Relaxed crystal structures

RaIrF6 (R-3), relaxed in r2SCAN:
{"group": "R-3", "cell": {"a": 7.518, "c": 7.41}, "sites": [["Ra", "3a", 0, 0, 0], ["Ir", "3b", 0, 0, 0.5], ["F", "18f", 0.0665, 0.2293, 0.6613]]}
